Relaxed structures: Fm-3m HfO2(110) on P21/c Ba3As14(010)

4 cells of HfO2(110) on 1 of Ba3As14(010), with [1-10] along [100]; the film is strained by −0.1% and −3.5% in the plane and +2.4% along its normal. The learned potential PET-MAD placed the film on the substrate, for up to three pairs of terminations. DFT then relaxed up to 6 Å on each side of the interface, with the rest of the substrate held and the rest of the film rigid, and the same atoms of each slab alone.

The strained slab of Fm-3m HfO2(110) alone (44 Hf and 88 O atoms), relaxed in r2SCAN+rVV10:
132
Lattice="6.8782 0 0 -0.0321 10.0673 0 0 0 32" pbc="T T F"
O 0.386 2.135 6.738
O 3.825 2.135 6.738
O 0.37 7.169 6.738
O 3.809 7.169 6.738
O 0.374 4.731 6.824
O 3.813 4.731 6.825
O 0.358 9.764 6.825
O 3.797 9.764 6.824
Hf 2.107 0.974 7.104
Hf 5.546 0.974 7.104
Hf 2.091 6.008 7.104
Hf 5.53 6.008 7.104
Hf 0.381 3.436 8.407
Hf 3.82 3.436 8.408
Hf 0.365 8.47 8.407
Hf 3.804 8.47 8.407
O 2.102 2.285 8.644
O 5.541 2.285 8.644
O 2.086 7.319 8.644
O 5.525 7.319 8.644
O 2.097 4.792 8.727
O 5.537 4.792 8.727
O 2.081 9.826 8.727
O 5.52 9.826 8.727
O 0.378 3.917 10.544
O 3.817 3.917 10.544
O 0.362 8.951 10.544
O 3.801 8.951 10.544
Hf 2.109 0.333 10.748
Hf 5.548 0.333 10.748
O 0.388 1.422 10.69
O 3.827 1.422 10.69
Hf 2.093 5.367 10.748
Hf 5.532 5.367 10.748
O 0.372 6.456 10.69
O 3.811 6.455 10.69
O 2.104 1.586 12.456
O 5.543 1.586 12.456
Hf 0.383 2.867 12.456
Hf 3.822 2.867 12.456
O 2.1 4.149 12.456
O 5.539 4.149 12.456
O 2.088 6.619 12.456
O 5.527 6.619 12.456
Hf 0.367 7.901 12.456
Hf 3.806 7.901 12.456
O 2.084 9.182 12.456
O 5.523 9.182 12.456
Hf 2.11 0.35 14.28
Hf 5.549 0.35 14.28
O 0.389 1.632 14.28
O 3.828 1.632 14.28
O 0.377 4.103 14.281
O 3.816 4.103 14.281
Hf 2.094 5.384 14.28
Hf 5.533 5.384 14.28
O 0.373 6.665 14.28
O 3.812 6.665 14.28
O 0.361 9.136 14.281
O 3.8 9.136 14.281
O 2.104 1.586 16.105
O 5.543 1.586 16.105
Hf 0.383 2.867 16.105
Hf 3.822 2.867 16.105
O 2.1 4.149 16.105
O 5.539 4.149 16.105
O 2.088 6.619 16.105
O 5.527 6.619 16.105
Hf 0.367 7.901 16.105
Hf 3.806 7.901 16.105
O 2.084 9.182 16.105
O 5.523 9.182 16.105
Hf 2.11 0.35 17.93
Hf 5.549 0.35 17.93
O 0.389 1.632 17.929
O 3.828 1.632 17.929
O 0.377 4.103 17.93
O 3.816 4.103 17.93
Hf 2.094 5.384 17.93
Hf 5.533 5.384 17.93
O 0.373 6.665 17.929
O 3.812 6.665 17.929
O 0.361 9.136 17.93
O 3.8 9.136 17.93
O 2.104 1.586 19.754
O 5.543 1.586 19.754
Hf 0.383 2.867 19.754
Hf 3.822 2.867 19.754
O 2.1 4.149 19.754
O 5.539 4.149 19.754
O 2.088 6.619 19.754
O 5.527 6.619 19.754
Hf 0.367 7.901 19.754
Hf 3.806 7.901 19.754
O 2.084 9.182 19.754
O 5.523 9.182 19.754
Hf 2.11 0.349 21.507
Hf 5.549 0.349 21.507
Hf 2.094 5.383 21.507
Hf 5.533 5.383 21.507
O 0.389 1.629 21.58
O 3.828 1.629 21.58
O 0.378 4.105 21.58
O 3.817 4.105 21.58
O 0.373 6.663 21.58
O 3.812 6.663 21.58
O 0.362 9.139 21.58
O 3.801 9.139 21.58
O 2.106 1.594 23.403
O 5.545 1.594 23.403
O 2.101 4.131 23.403
O 5.54 4.131 23.403
O 2.09 6.628 23.403
O 5.529 6.628 23.403
O 2.085 9.164 23.403
O 5.524 9.164 23.403
Hf 0.385 2.864 23.586
Hf 3.824 2.864 23.586
Hf 0.369 7.897 23.586
Hf 3.808 7.897 23.586
Hf 2.111 0.346 25.005
Hf 5.551 0.346 25.005
Hf 2.095 5.379 25.005
Hf 5.534 5.379 25.005
O 0.39 1.576 25.28
O 3.829 1.576 25.28
O 0.378 4.151 25.282
O 3.817 4.151 25.282
O 0.373 6.61 25.28
O 3.813 6.61 25.28
O 0.361 9.184 25.282
O 3.801 9.184 25.282
